Relaxed point defects in SnWO4 (Pnna)

Each is one defect in a periodic cell, named by the atoms that it adds and removes. Nearby atoms may have rearranged, and its site needn't be the most stable one. Unless it was free, the lattice is the bulk crystal's, which may come from another functional.

One interstitial N atom (NO64Sn16W16, charge -3), loosely relaxed in r2SCAN:
97
Lattice="11.2598 0 0 5.6299 0 -10.032 0 11.7166 0" pbc="T T T"
O 9.142 8.255 -10.015
O 14.782 8.264 -10.012
O 10.692 3.456 -9.928
O 8.955 1.283 -9.602
N 7.273 3.533 -9.565
O 14.589 1.177 -9.478
O 10.665 10.53 -9.503
O 16.327 10.533 -9.498
Sn 6.953 11.629 -8.961
Sn 12.619 11.679 -8.937
W 14.959 2.898 -8.759
W 9.255 2.957 -8.834
W 10.448 8.777 -8.776
W 16.091 8.751 -8.765
Sn 7.054 5.805 -8.619
Sn 12.63 5.865 -8.58
O 14.613 4.598 -7.994
O 9.003 4.682 -8.041
O 5.05 7.017 -8.04
O 10.7 7.032 -8.033
O 4.944 2.374 -7.555
O 10.453 2.403 -7.528
O 13.288 2.379 -7.519
O 6.346 9.294 -7.532
O 9.142 9.276 -7.542
O 11.969 9.295 -7.524
O 14.778 9.273 -7.542
O 7.793 2.343 -7.341
O 6.19 4.614 -6.983
O 11.762 4.64 -7.005
O 13.502 7.019 -6.976
O 7.879 7.018 -6.946
Sn 4.214 5.844 -6.424
Sn 9.828 5.881 -6.423
W 12.07 2.908 -6.297
W 7.646 8.77 -6.262
W 13.265 8.778 -6.27
W 6.531 2.912 -6.207
Sn 9.807 0.002 -6.092
Sn 4.211 11.668 -6.084
O 13.512 10.537 -5.561
O 6.14 1.223 -5.461
O 11.747 1.203 -5.522
O 7.866 10.54 -5.54
O 13.257 3.441 -5.031
O 4.83 3.452 -5.019
O 10.454 3.453 -4.976
O 3.51 8.274 -5.003
O 6.315 8.291 -5.048
O 9.144 8.283 -4.993
O 11.95 8.283 -5.041
O 7.655 3.491 -4.907
O 3.325 1.201 -4.545
O 8.968 1.213 -4.478
O 5.056 10.536 -4.46
O 10.675 10.537 -4.471
Sn 7.022 11.668 -3.903
Sn 12.649 11.703 -3.938
W 3.649 2.903 -3.755
W 4.822 8.766 -3.761
W 10.458 8.79 -3.751
W 9.296 2.91 -3.693
Sn 7.049 5.849 -3.57
Sn 12.638 5.851 -3.586
O 5.07 7.015 -3.07
O 3.318 4.629 -3.046
O 8.988 4.629 -2.953
O 10.691 7.028 -3.025
O 2.035 2.297 -2.566
O 4.833 2.383 -2.503
O 7.699 2.365 -2.47
O 10.532 2.382 -2.463
O 3.517 9.266 -2.516
O 6.34 9.275 -2.495
O 9.14 9.276 -2.511
O 11.972 9.284 -2.499
O 6.165 4.595 -2.033
O 11.786 4.613 -1.978
O 2.247 7.005 -1.97
O 7.878 7.006 -1.937
Sn 4.204 5.859 -1.432
Sn 9.848 5.888 -1.391
W 0.887 2.904 -1.255
W 6.49 2.927 -1.186
W 2.012 8.761 -1.25
W 7.637 8.769 -1.243
Sn 4.193 11.678 -1.102
Sn 9.804 11.686 -1.06
O 0.535 1.179 -0.536
O 6.165 1.171 -0.538
O 2.65 3.796 -0.548
O 2.245 10.519 -0.52
O 7.869 10.516 -0.501
O 10.414 3.43 -0.039
O 7.734 3.456 -0.004
O 0.688 8.27 -0.031
O 6.319 8.27 -0.016

One interstitial N atom (NO64Sn16W16, charge -1), loosely relaxed in r2SCAN:
97
Lattice="11.2598 0 0 5.6299 0 -10.032 0 11.7166 0" pbc="T T T"
O 9.147 8.212 -9.996
O 11.973 8.227 -10.028
O 14.793 8.228 -9.999
O 10.691 3.448 -9.938
O 8.948 1.269 -9.591
N 7.275 3.528 -9.572
O 14.591 1.166 -9.472
O 10.676 10.473 -9.535
O 16.338 10.485 -9.522
Sn 6.962 11.668 -8.972
Sn 12.626 11.713 -8.94
W 14.966 2.895 -8.763
W 9.263 2.953 -8.839
W 10.335 8.774 -8.772
W 15.981 8.756 -8.759
Sn 7.062 5.777 -8.632
Sn 12.65 5.843 -8.582
O 9.007 4.689 -8.058
O 14.621 4.603 -8.004
O 5.064 7.072 -8.007
O 10.72 7.082 -8.004
O 4.954 2.378 -7.564
O 10.458 2.406 -7.536
O 13.294 2.381 -7.524
O 6.377 9.33 -7.545
O 9.183 9.323 -7.504
O 11.994 9.337 -7.532
O 14.816 9.318 -7.504
O 7.801 2.351 -7.338
O 6.193 4.625 -6.98
O 11.764 4.647 -7.005
O 7.902 7.078 -6.976
O 13.517 7.077 -7.003
Sn 4.242 5.804 -6.423
Sn 9.839 5.848 -6.431
W 12.079 2.909 -6.301
W 7.529 8.774 -6.265
W 13.152 8.782 -6.273
W 6.534 2.911 -6.209
Sn 9.815 0.026 -6.099
Sn 4.214 11.683 -6.086
O 6.143 1.217 -5.47
O 11.749 1.199 -5.533
O 7.878 10.491 -5.513
O 13.526 10.489 -5.532
O 4.823 3.447 -5.033
O 10.45 3.447 -4.989
O 13.258 3.443 -5.036
O 3.513 8.233 -4.981
O 6.33 8.247 -5.034
O 9.147 8.243 -4.975
O 11.967 8.245 -5.027
O 7.649 3.49 -4.902
O 3.323 1.191 -4.541
O 8.964 1.204 -4.476
O 5.063 10.481 -4.485
O 10.679 10.485 -4.499
Sn 12.66 0.03 -3.936
Sn 7.039 11.707 -3.903
W 3.652 2.902 -3.758
W 4.71 8.765 -3.755
W 9.301 2.912 -3.701
W 10.341 8.789 -3.748
Sn 7.058 5.83 -3.575
Sn 12.651 5.829 -3.59
O 3.324 4.637 -3.055
O 8.992 4.636 -2.964
O 5.094 7.067 -3.034
O 10.71 7.079 -2.995
O 2.029 2.303 -2.584
O 4.836 2.388 -2.51
O 7.7 2.365 -2.476
O 10.534 2.389 -2.471
O 3.564 9.307 -2.469
O 6.37 9.315 -2.498
O 9.184 9.324 -2.471
O 12.003 9.324 -2.513
O 6.169 4.603 -2.027
O 11.786 4.625 -1.975
O 2.265 7.058 -1.997
O 7.898 7.064 -1.967
Sn 4.22 5.821 -1.43
Sn 9.869 5.849 -1.393
W 0.888 2.904 -1.262
W 1.898 8.762 -1.255
W 6.498 2.924 -1.191
W 7.529 8.767 -1.239
Sn 4.201 11.698 -1.105
Sn 9.801 11.7 -1.065
O 0.542 1.17 -0.557
O 2.652 3.78 -0.56
O 6.167 1.161 -0.549
O 2.258 10.468 -0.489
O 7.886 10.469 -0.47
O 10.414 3.421 -0.05
O 7.735 3.45 -0.005
O 0.705 8.23 -0.022

One interstitial N atom (NO64Sn16W16, charge +1), loosely relaxed in r2SCAN:
97
Lattice="11.2598 0 0 5.6299 0 -10.032 0 11.7166 0" pbc="T T T"
O 12.035 8.248 -10.014
O 6.409 8.292 -10.013
O 16.219 3.446 -9.934
O 14.607 1.256 -9.561
O 8.913 1.151 -9.511
O 10.741 10.494 -9.526
O 16.439 10.634 -9.472
Sn 6.965 0.075 -9.147
Sn 12.686 0.018 -8.939
W 9.351 2.91 -8.838
W 14.931 2.955 -8.77
W 10.357 8.789 -8.791
W 16.041 8.841 -8.766
Sn 7.008 5.83 -8.633
Sn 12.644 5.876 -8.631
O 8.924 4.56 -8.072
O 14.584 4.698 -8.073
O 10.706 7.087 -8.028
O 5.119 7.154 -8.016
N 6.943 1.918 -7.948
O 10.582 2.378 -7.65
O 13.25 2.413 -7.615
O 6.433 9.464 -7.556
O 9.2 9.347 -7.534
O 12.007 9.332 -7.517
O 14.843 9.356 -7.536
O 4.612 2.39 -7.353
O 8.083 2.149 -7.164
O 6.222 4.507 -7.083
O 7.871 7.099 -7.067
O 11.753 4.663 -7.038
O 13.562 7.09 -7.029
Sn 9.82 5.838 -6.474
Sn 4.169 5.893 -6.473
W 12.136 2.946 -6.313
W 7.552 8.795 -6.287
W 13.176 8.8 -6.275
W 6.394 2.844 -6.222
Sn 9.797 0.03 -6.116
Sn 4.227 11.684 -6.089
O 11.772 1.233 -5.576
O 7.923 10.491 -5.503
O 13.553 10.496 -5.531
O 6.13 1.169 -5.42
O 10.487 3.46 -5.061
O 13.353 3.476 -5.104
O 9.186 8.225 -5.056
O 6.351 8.268 -5.065
O 4.913 3.477 -5.006
O 3.556 8.229 -5.015
O 12.021 8.245 -5.013
O 7.657 3.463 -4.945
O 10.715 10.488 -4.564
O 3.34 1.225 -4.541
O 8.995 1.198 -4.488
O 5.091 10.484 -4.476
Sn 12.643 0.039 -3.978
Sn 7.041 11.65 -3.875
W 3.686 2.92 -3.764
W 9.275 2.951 -3.835
W 4.716 8.776 -3.757
W 10.342 8.803 -3.8
Sn 7.076 5.81 -3.634
Sn 12.625 5.896 -3.627
O 3.337 4.636 -3.051
O 8.967 4.662 -3.024
O 5.087 7.084 -3.021
O 10.717 7.102 -3.028
O 2.012 2.409 -2.611
O 9.158 9.348 -2.569
O 7.69 2.346 -2.503
O 4.853 2.372 -2.522
O 10.455 2.441 -2.506
O 3.536 9.341 -2.505
O 6.359 9.32 -2.496
O 11.977 9.36 -2.485
O 6.147 4.619 -2.052
O 11.784 4.67 -2.022
O 2.222 7.103 -2.014
O 7.923 7.087 -1.978
Sn 4.26 5.812 -1.464
Sn 9.811 5.897 -1.437
W 6.537 2.921 -1.271
W 0.849 2.967 -1.336
W 1.913 8.782 -1.282
W 7.548 8.799 -1.255
Sn 9.809 0.066 -1.146
Sn 4.234 11.675 -1.082
O 0.514 1.196 -0.61
O 6.156 1.251 -0.482
O 7.909 10.508 -0.518
O 2.286 10.539 -0.45
O 2.092 3.428 -0.118
O 4.859 3.487 -0.053
O 7.712 3.516 -0.047
O 3.564 8.257 -0.016
O 9.276 8.345 -0.029

One interstitial N atom (NO64Sn16W16, charge -2, atomic moments summing to 0.9 μB), loosely relaxed in r2SCAN:
97
Lattice="11.2598 0 0 5.6299 0 -10.032 0 11.7166 0" pbc="T T T"
O 9.151 8.236 -10.016
O 14.792 8.246 -10.016
O 10.698 3.448 -9.923
O 8.952 1.273 -9.596
N 7.281 3.536 -9.574
O 14.593 1.171 -9.476
O 10.68 10.503 -9.517
O 16.34 10.508 -9.508
Sn 6.972 11.655 -8.967
Sn 12.632 11.693 -8.936
W 14.963 2.896 -8.758
W 9.261 2.954 -8.833
W 10.387 8.775 -8.775
W 16.032 8.755 -8.762
Sn 7.057 5.793 -8.623
Sn 12.64 5.857 -8.58
O 14.613 4.598 -7.997
O 9.005 4.682 -8.045
O 5.056 7.042 -8.027
O 10.709 7.055 -8.022
O 4.937 2.369 -7.544
O 10.448 2.4 -7.524
O 13.283 2.377 -7.529
O 6.347 9.304 -7.527
O 9.143 9.297 -7.544
O 11.969 9.309 -7.519
O 14.777 9.292 -7.544
O 7.788 2.342 -7.346
O 6.189 4.615 -6.986
O 11.76 4.642 -7.008
O 7.89 7.044 -6.956
O 13.51 7.043 -6.985
Sn 4.224 5.828 -6.425
Sn 9.835 5.865 -6.426
W 12.078 2.91 -6.298
W 7.582 8.77 -6.261
W 13.203 8.78 -6.269
W 6.532 2.911 -6.207
Sn 9.821 0.015 -6.092
Sn 4.226 11.68 -6.083
O 6.143 1.217 -5.461
O 11.752 1.203 -5.523
O 7.877 10.515 -5.53
O 13.52 10.511 -5.548
O 13.266 3.446 -5.042
O 4.836 3.452 -5.016
O 10.46 3.453 -4.976
O 3.513 8.257 -4.998
O 6.317 8.267 -5.043
O 9.146 8.268 -4.989
O 11.952 8.264 -5.036
O 7.66 3.49 -4.913
O 3.328 1.199 -4.546
O 8.97 1.21 -4.478
O 5.066 10.51 -4.469
O 10.684 10.515 -4.481
Sn 12.663 0.009 -3.936
Sn 7.04 11.686 -3.903
W 3.654 2.904 -3.753
W 4.761 8.768 -3.76
W 10.394 8.792 -3.751
W 9.301 2.914 -3.696
Sn 7.047 5.841 -3.571
Sn 12.641 5.841 -3.584
O 3.32 4.634 -3.051
O 5.08 7.042 -3.05
O 8.987 4.633 -2.959
O 10.698 7.056 -3.007
O 2.03 2.303 -2.582
O 4.832 2.384 -2.499
O 7.696 2.364 -2.477
O 10.53 2.387 -2.461
O 3.521 9.289 -2.513
O 6.344 9.291 -2.486
O 9.143 9.302 -2.509
O 11.976 9.302 -2.496
O 6.164 4.598 -2.026
O 11.787 4.619 -1.975
O 2.257 7.031 -1.983
O 7.89 7.032 -1.953
Sn 4.209 5.844 -1.429
Sn 9.85 5.879 -1.392
W 0.891 2.907 -1.258
W 1.949 8.763 -1.251
W 6.498 2.925 -1.189
W 7.58 8.769 -1.24
Sn 4.208 11.688 -1.102
Sn 9.814 11.692 -1.06
O 2.659 3.784 -0.56
O 0.545 1.174 -0.545
O 6.17 1.166 -0.539
O 2.259 10.492 -0.505
O 7.884 10.491 -0.485
O 10.425 3.422 -0.033
O 7.743 3.454 -0.01
O 0.695 8.249 -0.029
O 6.33 8.246 -0.009

One interstitial N atom (NO64Sn16W16, atomic moments summing to 0.8 μB), loosely relaxed in r2SCAN:
97
Lattice="11.2598 0 0 5.6299 0 -10.032 0 11.7166 0" pbc="T T T"
O 6.386 8.188 -10.029
O 9.176 8.209 -10.015
O 12.003 8.236 -10.016
O 14.829 8.221 -10.017
O 10.667 3.474 -9.899
O 8.912 1.297 -9.562
N 7.258 3.651 -9.627
O 14.599 1.166 -9.484
O 10.687 10.479 -9.529
O 16.362 10.457 -9.523
Sn 6.994 11.687 -8.954
Sn 12.644 11.705 -8.935
W 14.959 2.898 -8.765
W 9.287 2.968 -8.803
W 16.014 8.742 -8.774
W 10.344 8.775 -8.775
Sn 12.646 5.846 -8.601
Sn 7.023 5.775 -8.512
O 14.605 4.595 -7.999
O 8.968 4.706 -8.044
O 5.131 7.01 -8.046
O 10.732 7.077 -8.014
O 4.932 2.377 -7.547
O 10.423 2.399 -7.503
O 13.278 2.363 -7.543
O 6.388 9.31 -7.535
O 9.186 9.31 -7.51
O 12.006 9.33 -7.528
O 14.857 9.264 -7.504
O 7.75 2.366 -7.362
O 6.172 4.63 -6.968
O 11.754 4.631 -7.028
O 7.898 7.054 -7.017
O 13.525 7.067 -7.009
Sn 4.21 5.806 -6.418
Sn 9.856 5.865 -6.43
W 12.105 2.917 -6.297
W 7.537 8.774 -6.253
W 13.163 8.774 -6.273
W 6.508 2.893 -6.197
Sn 9.835 0.033 -6.097
Sn 4.214 11.669 -6.091
O 6.152 1.202 -5.465
O 11.753 1.209 -5.53
O 7.874 10.474 -5.51
O 13.549 10.483 -5.547
O 13.288 3.46 -5.064
O 4.832 3.442 -5.012
O 10.468 3.456 -4.978
O 3.522 8.22 -4.972
O 6.343 8.227 -5.028
O 9.156 8.226 -4.998
O 11.986 8.244 -5.019
O 7.656 3.476 -4.912
O 3.333 1.19 -4.544
O 8.965 1.203 -4.474
O 5.076 10.469 -4.486
O 10.69 10.479 -4.514
Sn 12.678 0.032 -3.937
Sn 7.037 11.69 -3.893
W 10.341 8.791 -3.761
W 3.648 2.898 -3.741
W 9.293 2.924 -3.728
W 4.711 8.764 -3.745
Sn 7.031 5.828 -3.555
Sn 12.638 5.86 -3.619
O 3.315 4.639 -3.067
O 8.977 4.629 -2.963
O 5.091 7.069 -3
O 10.708 7.08 -3.01
O 1.988 2.32 -2.64
O 4.817 2.39 -2.477
O 7.676 2.365 -2.476
O 10.51 2.384 -2.467
O 3.558 9.32 -2.473
O 6.372 9.314 -2.49
O 9.178 9.33 -2.497
O 11.985 9.318 -2.487
O 6.139 4.61 -1.996
O 11.766 4.644 -2.015
O 2.267 7.067 -2.019
O 7.909 7.065 -1.97
Sn 4.178 5.813 -1.441
Sn 9.858 5.87 -1.406
W 0.836 2.925 -1.312
W 1.91 8.767 -1.256
W 6.503 2.92 -1.2
W 7.539 8.77 -1.24
Sn 4.192 11.712 -1.084
Sn 9.812 11.688 -1.057
O 2.622 3.727 -0.595
O 0.572 1.227 -0.525
O 6.148 1.184 -0.513
O 2.261 10.47 -0.48
O 7.916 10.476 -0.483
O 10.4 3.439 -0.052
O 7.723 3.451 -0.001

One interstitial P atom (O64PSn16W16, charge -3), loosely relaxed in r2SCAN:
97
Lattice="11.2598 0 0 5.6299 0 -10.032 0 11.7166 0" pbc="T T T"
O 10.48 3.429 -10.02
O 13.271 3.397 -10.026
O 7.663 3.504 -10.027
O 16.152 3.474 -10.008
O 11.991 8.317 -10.029
O 8.891 1.218 -9.55
O 14.721 1.224 -9.625
O 10.693 10.683 -9.58
O 16.169 10.583 -9.464
P 11.426 0.301 -9.076
Sn 6.971 0.02 -8.904
W 14.823 2.943 -8.775
W 9.165 2.964 -8.772
W 16.153 8.721 -8.849
W 10.511 8.763 -8.747
Sn 12.676 5.807 -8.61
Sn 7.025 5.864 -8.613
Sn 13.92 11.244 -8.536
O 8.939 4.724 -8.051
O 14.593 4.701 -8.087
O 5.093 7.01 -8.03
O 10.65 7.074 -8.043
O 9.165 9.329 -7.564
O 14.756 9.259 -7.624
O 4.862 2.425 -7.522
O 7.674 2.44 -7.497
O 13.348 2.411 -7.504
O 10.46 2.499 -7.519
O 6.345 9.311 -7.547
O 11.98 9.356 -7.534
O 6.142 4.693 -6.992
O 11.797 4.679 -6.992
O 13.484 7.026 -7.025
O 7.89 7.051 -7.007
Sn 4.219 5.856 -6.445
Sn 9.772 5.853 -6.419
W 12 2.935 -6.268
W 6.386 2.958 -6.25
W 7.649 8.815 -6.303
W 13.308 8.743 -6.246
Sn 9.814 0.016 -6.125
Sn 4.321 0.064 -5.998
O 11.774 1.156 -5.601
O 13.515 10.524 -5.575
O 6.157 1.197 -5.496
O 7.872 10.538 -5.538
O 6.329 8.299 -5.062
O 11.971 8.255 -5.068
O 10.529 3.413 -4.965
O 13.323 3.431 -5.008
O 4.884 3.453 -4.975
O 7.693 3.455 -5.02
O 3.522 8.284 -5.044
O 9.168 8.265 -5.049
O 3.339 1.187 -4.503
O 8.967 1.173 -4.491
O 10.707 10.521 -4.543
O 5.063 10.568 -4.431
Sn 12.619 11.679 -4.024
Sn 7.081 0.027 -3.894
W 3.549 2.951 -3.761
W 4.889 8.789 -3.775
W 10.45 8.774 -3.796
W 9.19 2.918 -3.73
Sn 7.044 5.848 -3.596
Sn 12.655 5.87 -3.603
O 10.705 7.025 -3.073
O 3.354 4.675 -3.009
O 8.964 4.676 -3.033
O 5.06 7.046 -3.028
O 3.505 9.305 -2.556
O 9.148 9.264 -2.585
O 4.874 2.367 -2.509
O 7.685 2.397 -2.487
O 10.487 2.389 -2.482
O 6.35 9.292 -2.497
O 11.974 9.278 -2.532
O 2.088 2.402 -2.441
O 6.163 4.652 -2.005
O 11.786 4.659 -2.033
O 2.26 7.025 -1.969
O 7.883 7.023 -1.986
Sn 3.739 0.141 -1.374
Sn 4.187 5.899 -1.423
Sn 9.819 5.884 -1.447
W 6.334 2.953 -1.261
W 2.059 8.806 -1.316
W 7.667 8.792 -1.263
Sn 9.993 0.067 -1.241
W 0.747 2.97 -1.234
O 0.537 1.189 -0.522
O 8.03 10.475 -0.545
O 2.175 10.594 -0.544
O 6.044 1.093 -0.411
O 9.219 8.208 -0.047
O 0.734 8.325 -0.031
O 3.585 8.38 -0.021

One interstitial P atom (O64PSn16W16, charge -1), loosely relaxed in r2SCAN:
97
Lattice="11.2598 0 0 5.6299 0 -10.032 0 11.7166 0" pbc="T T T"
O 7.766 3.338 -10.011
O 13.325 3.409 -10.021
O 16.194 3.434 -10.007
O 10.54 3.47 -10.029
O 14.795 8.274 -9.98
O 9.159 8.397 -9.974
O 11.922 8.406 -10.012
O 9.308 1.108 -9.472
O 14.675 1.185 -9.508
O 16.342 10.538 -9.514
O 10.775 10.776 -9.283
Sn 6.961 11.591 -9.013
W 14.917 2.944 -8.775
W 9.232 3.068 -8.719
W 10.511 8.749 -8.718
W 16.055 8.798 -8.741
Sn 13.125 11.58 -8.679
Sn 12.737 5.8 -8.567
Sn 6.958 5.928 -8.587
O 14.634 4.702 -8.079
O 9.07 4.758 -8.068
O 5.101 7.07 -8.007
O 10.627 7.089 -8.008
O 4.934 2.443 -7.527
O 13.395 2.444 -7.473
O 7.811 2.466 -7.472
O 10.575 2.528 -7.536
O 6.362 9.344 -7.537
O 11.987 9.311 -7.479
O 14.781 9.33 -7.531
O 9.184 9.369 -7.499
O 6.206 4.692 -6.976
O 7.894 7.068 -7.012
O 13.542 7.053 -6.991
O 11.822 4.729 -6.931
Sn 4.214 5.865 -6.41
W 12.072 2.949 -6.284
Sn 9.821 5.896 -6.346
W 7.683 8.825 -6.311
Sn 9.701 -0.001 -6.163
W 6.456 2.954 -6.245
W 13.265 8.763 -6.197
Sn 4.267 0.021 -6.047
O 11.767 1.197 -5.637
O 6.208 1.204 -5.538
O 13.48 10.514 -5.494
O 7.861 10.551 -5.51
O 6.319 8.313 -5.078
O 4.974 3.493 -4.959
O 7.751 3.461 -4.986
O 13.358 3.502 -4.991
O 9.124 8.236 -5.002
O 11.942 8.228 -5.036
O 3.537 8.263 -4.997
O 10.545 3.436 -4.94
O 3.415 1.287 -4.583
O 10.638 10.482 -4.567
O 8.974 1.177 -4.443
O 4.984 10.583 -4.345
Sn 12.349 11.673 -4.045
Sn 7.082 0.06 -3.882
W 3.637 2.961 -3.79
W 4.918 8.724 -3.802
W 10.429 8.722 -3.751
W 9.254 2.924 -3.739
Sn 12.721 5.767 -3.596
Sn 7.143 5.884 -3.579
O 8.978 4.645 -2.955
O 3.382 4.691 -3.001
O 5.111 7.006 -3.049
O 10.646 7.001 -3.047
O 2.131 2.404 -2.487
O 4.916 2.364 -2.499
O 10.543 2.391 -2.493
O 11.969 9.248 -2.521
O 3.562 9.279 -2.509
O 6.365 9.278 -2.506
O 9.139 9.276 -2.522
O 7.688 2.365 -2.418
Sn 3.536 11.438 -2.359
O 11.841 4.639 -1.968
O 6.224 4.661 -1.989
O 2.291 7.024 -1.948
O 7.867 7.038 -1.884
Sn 9.892 5.821 -1.386
Sn 4.216 5.906 -1.417
W 0.829 2.888 -1.272
W 6.39 3.004 -1.257
W 7.661 8.809 -1.25
W 1.983 8.74 -1.237
Sn 9.877 0.026 -1.145
O 2.195 10.56 -0.679
O 0.546 1.154 -0.55
O 7.942 10.536 -0.486
O 6.103 1.109 -0.26
P 4.778 0.265 -0.16
O 0.708 8.265 -0.009

One interstitial P atom (O64PSn16W16, charge +1), loosely relaxed in r2SCAN:
97
Lattice="11.2598 0 0 5.6299 0 -10.032 0 11.7166 0" pbc="T T T"
O 7.747 3.343 -9.985
O 13.264 3.43 -9.963
O 10.485 3.526 -9.992
O 16.166 3.483 -10.015
O 9.141 8.301 -10.031
O 10.531 10.691 -9.795
O 14.68 1.235 -9.552
O 16.316 10.537 -9.536
O 9.401 1.139 -9.374
P 10.846 0.439 -9.265
Sn 6.931 11.563 -8.988
W 14.992 2.932 -8.784
W 10.476 8.737 -8.793
W 16.054 8.766 -8.802
W 9.308 3.095 -8.692
Sn 12.723 5.788 -8.598
Sn 6.965 5.95 -8.597
Sn 13.419 11.374 -8.475
O 14.598 4.651 -8.049
O 9.022 4.753 -7.999
O 5.09 7.056 -8.028
O 10.617 7.105 -8.028
O 14.75 9.329 -7.611
O 6.346 9.352 -7.58
O 9.153 9.38 -7.59
O 11.964 9.392 -7.585
O 4.888 2.404 -7.514
O 7.732 2.426 -7.503
O 13.349 2.356 -7.478
O 10.492 2.533 -7.452
O 6.169 4.655 -7
O 11.84 4.66 -6.971
O 7.887 7.076 -7.004
O 13.501 7.063 -7.028
Sn 4.212 5.858 -6.422
W 7.673 8.865 -6.356
W 12.171 2.947 -6.262
Sn 9.788 5.989 -6.331
W 13.236 8.76 -6.256
W 6.536 2.959 -6.247
Sn 9.822 0.017 -6.082
Sn 4.302 0.037 -6.03
O 13.485 10.537 -5.599
O 11.755 1.245 -5.51
O 6.177 1.256 -5.5
O 7.859 10.569 -5.548
O 6.298 8.326 -5.113
O 9.138 8.295 -5.052
O 11.908 8.274 -5.097
O 4.891 3.51 -5.022
O 7.695 3.499 -4.981
O 13.318 3.491 -4.977
O 3.494 8.3 -5.041
O 10.516 3.514 -4.944
O 3.365 1.263 -4.555
O 8.959 1.251 -4.474
O 10.7 10.548 -4.478
O 5.021 10.574 -4.407
Sn 12.586 11.655 -4.016
Sn 7.068 0.01 -3.892
W 4.902 8.736 -3.865
W 3.723 2.943 -3.77
W 10.412 8.766 -3.779
W 9.348 2.942 -3.726
Sn 12.675 5.789 -3.614
Sn 7.088 5.874 -3.562
O 5.065 7.03 -3.076
O 10.644 7.024 -3.084
O 3.356 4.638 -3.008
O 8.942 4.616 -2.947
O 9.116 9.284 -2.553
O 2.093 2.359 -2.498
O 4.891 2.392 -2.524
O 10.519 2.377 -2.474
O 11.963 9.231 -2.531
O 3.527 9.312 -2.528
O 6.34 9.292 -2.534
O 7.674 2.337 -2.407
O 6.203 4.603 -1.977
O 11.841 4.593 -1.992
O 2.265 6.997 -1.997
O 7.865 7.035 -1.917
Sn 3.797 11.329 -1.821
Sn 4.21 5.905 -1.429
Sn 9.853 5.9 -1.409
W 0.917 2.889 -1.259
W 1.969 8.703 -1.288
W 7.627 8.818 -1.281
Sn 9.858 0.002 -1.174
W 6.473 2.94 -1.227
O 2.178 10.527 -0.643
O 0.525 1.19 -0.544
O 7.954 10.497 -0.476
O 6.012 1.166 -0.441
O 0.697 8.24 -0.036
O 9.172 8.24 -0.004
O 6.277 8.362 -0.023

One interstitial P atom (O64PSn16W16, charge +3), loosely relaxed in r2SCAN:
97
Lattice="11.2598 0 0 5.6299 0 -10.032 0 11.7166 0" pbc="T T T"
O 7.75 3.346 -9.996
O 13.267 3.435 -9.972
O 10.484 3.521 -10.002
O 16.171 3.489 -10.02
O 11.954 8.338 -9.999
O 10.537 10.676 -9.789
O 14.682 1.237 -9.572
O 16.344 10.501 -9.533
O 9.401 1.121 -9.4
P 10.85 0.433 -9.263
Sn 6.935 11.6 -8.985
W 14.998 2.953 -8.79
W 10.352 8.748 -8.784
W 15.982 8.768 -8.79
W 9.306 3.092 -8.702
Sn 12.713 5.78 -8.605
Sn 6.972 5.933 -8.598
Sn 13.438 11.516 -8.507
O 14.599 4.658 -8.054
O 9.023 4.754 -8.014
O 5.11 7.088 -8.009
O 10.605 7.142 -8.008
O 14.793 9.327 -7.564
O 6.381 9.365 -7.556
O 9.177 9.408 -7.582
O 11.966 9.409 -7.576
O 13.34 2.346 -7.51
O 4.882 2.405 -7.523
O 7.729 2.421 -7.523
O 10.486 2.526 -7.464
O 13.509 7.103 -7.051
O 6.174 4.653 -7.002
O 11.835 4.658 -6.973
O 7.906 7.114 -7.012
Sn 4.223 5.833 -6.42
W 12.171 2.938 -6.278
W 6.544 2.952 -6.257
Sn 9.806 5.94 -6.331
W 7.545 8.834 -6.29
W 13.11 8.774 -6.304
Sn 9.821 0.036 -6.092
Sn 4.308 0.045 -6.04
O 13.51 10.462 -5.55
O 6.181 1.236 -5.525
O 11.765 1.224 -5.539
O 7.883 10.508 -5.511
O 11.929 8.216 -5.088
O 9.167 8.257 -5.062
O 4.899 3.491 -5.03
O 7.706 3.482 -4.995
O 13.329 3.473 -5.003
O 3.506 8.233 -5.007
O 6.334 8.273 -5.047
O 10.527 3.491 -4.948
O 3.37 1.239 -4.546
O 8.965 1.234 -4.463
O 5.042 10.502 -4.459
O 10.713 10.503 -4.516
Sn 12.595 11.672 -4.027
Sn 7.075 0.045 -3.889
W 3.728 2.935 -3.782
W 4.752 8.738 -3.838
W 10.322 8.777 -3.774
W 9.351 2.941 -3.727
Sn 12.67 5.768 -3.633
Sn 7.082 5.878 -3.558
O 3.357 4.642 -3.034
O 8.951 4.623 -2.965
O 5.092 7.079 -3.031
O 10.661 7.078 -3.048
O 11.985 9.276 -2.56
O 2.089 2.363 -2.51
O 4.886 2.395 -2.523
O 10.515 2.379 -2.465
O 3.581 9.339 -2.492
O 9.144 9.328 -2.54
O 6.356 9.358 -2.489
O 7.669 2.344 -2.417
O 6.195 4.612 -1.97
O 11.844 4.603 -1.988
O 2.274 7.051 -2.038
O 7.871 7.095 -1.938
Sn 3.769 11.421 -1.773
Sn 4.215 5.852 -1.439
Sn 9.849 5.887 -1.414
W 0.919 2.895 -1.268
W 1.88 8.708 -1.31
Sn 9.889 0.023 -1.192
W 6.473 2.942 -1.23
W 7.523 8.832 -1.245
O 2.199 10.5 -0.634
O 0.537 1.186 -0.545
O 7.98 10.476 -0.459
O 6.019 1.153 -0.441
O 0.737 8.219 -0.019
O 9.205 8.213 -0.006
O 3.544 8.277 -0.021
